Relaxed structures: Ag(001) on TiO2(101) (anatase structure)

The metal film is strained to fit the substrate, and the learned potential PET-MAD placed it. DFT then relaxed the substrate's upper half and the film's two nearest planes, with the rest of the film rigid.

The substrate's slab alone (48 O and 24 Ti atoms), relaxed in r2SCAN+rVV10:
72
Lattice="-4.1556 3.5429 0 -9.3766 -10.6286 0 0 0 28.9467" pbc="T T F"
O -9.373 -8.618 5.5
O -8.068 -5.075 5.5
O -6.762 -1.533 5.5
O -5.457 2.01 5.5
O -10.72 -6.11 6.119
O -9.415 -2.567 6.119
O -3.954 -2.567 6.119
O -2.648 0.976 6.119
Ti -10.883 -8.061 6.312
Ti -9.578 -4.518 6.312
Ti -4.117 -4.518 6.312
Ti -2.812 -0.976 6.312
O -12.723 -7.383 6.902
O -7.262 -7.383 6.902
O -5.957 -3.84 6.902
O -4.652 -0.298 6.902
Ti -8.261 -9.027 6.95
Ti -6.956 -5.484 6.95
Ti -5.651 -1.941 6.95
Ti -4.346 1.602 6.95
O -10.04 -8.372 7.853
O -8.734 -4.829 7.853
O -7.429 -1.286 7.853
O -1.968 -1.286 7.853
O -12.087 -5.606 8.957
O -6.627 -5.606 8.957
O -5.321 -2.063 8.957
O -4.016 1.48 8.957
Ti -9.616 -8.528 9.723
Ti -8.311 -4.986 9.723
Ti -7.006 -1.443 9.723
Ti -1.545 -1.443 9.723
O -9.312 -6.629 9.87
O -8.007 -3.086 9.87
O -6.702 0.457 9.87
O -1.241 0.457 9.87
O -11.373 -7.881 10.398
O -10.067 -4.338 10.398
O -4.607 -4.338 10.398
O -3.301 -0.796 10.398
Ti -11.104 -5.968 10.512
Ti -5.644 -5.968 10.512
Ti -4.338 -2.426 10.512
Ti -3.033 1.117 10.512
O -8.591 -8.906 11.332
O -7.286 -5.363 11.332
O -5.981 -1.82 11.332
O -4.675 1.723 11.332
O -10.641 -6.139 12.423
O -9.335 -2.596 12.423
O -3.875 -2.596 12.423
O -2.569 0.947 12.423
Ti -8.225 -9.041 13.365
O -13.389 -7.138 13.384
O -7.928 -7.138 13.384
Ti -6.919 -5.498 13.365
O -6.623 -3.595 13.384
Ti -5.614 -1.955 13.365
O -5.318 -0.052 13.384
Ti -4.309 1.587 13.365
Ti -9.77 -6.46 13.938
Ti -8.464 -2.917 13.938
Ti -3.004 -2.917 13.938
Ti -1.698 0.626 13.938
O -9.94 -8.409 14.149
O -8.635 -4.866 14.149
O -7.329 -1.323 14.149
O -1.869 -1.323 14.149
O -11.274 -5.906 14.79
O -5.813 -5.906 14.79
O -4.508 -2.363 14.79
O -3.202 1.18 14.79

The strained film alone (40 Ag atoms), relaxed in r2SCAN+rVV10:
40
Lattice="-4.1556 3.5429 0 -9.3766 -10.6286 0 0 0 28.9467" pbc="T T F"
Ag -10.205 -7.607 16.81
Ag -12.283 -5.836 16.81
Ag -8.33 -5.481 16.81
Ag -10.408 -3.71 16.81
Ag -6.454 -3.356 16.81
Ag -8.532 -1.584 16.81
Ag -4.579 -1.23 16.81
Ag -6.657 0.541 16.81
Ag -2.704 0.896 16.81
Ag -4.782 2.667 16.81
Ag -10.104 -9.556 18.945
Ag -12.181 -7.784 18.945
Ag -8.228 -7.43 18.945
Ag -10.306 -5.659 18.945
Ag -6.353 -5.304 18.945
Ag -8.431 -3.533 18.945
Ag -4.478 -3.179 18.945
Ag -6.556 -1.407 18.945
Ag -2.602 -1.053 18.945
Ag -4.68 0.719 18.945
Ag -10.204 -7.608 21.121
Ag -12.282 -5.836 21.121
Ag -8.329 -5.482 21.121
Ag -10.406 -3.711 21.121
Ag -6.453 -3.356 21.121
Ag -8.531 -1.585 21.121
Ag -4.578 -1.23 21.121
Ag -6.656 0.541 21.121
Ag -2.703 0.895 21.121
Ag -4.78 2.667 21.121
Ag -10.103 -9.556 23.159
Ag -12.181 -7.785 23.159
Ag -8.227 -7.43 23.159
Ag -10.305 -5.659 23.159
Ag -6.352 -5.305 23.159
Ag -8.43 -3.533 23.159
Ag -4.477 -3.179 23.159
Ag -6.554 -1.408 23.159
Ag -2.601 -1.053 23.159
Ag -4.679 0.718 23.159
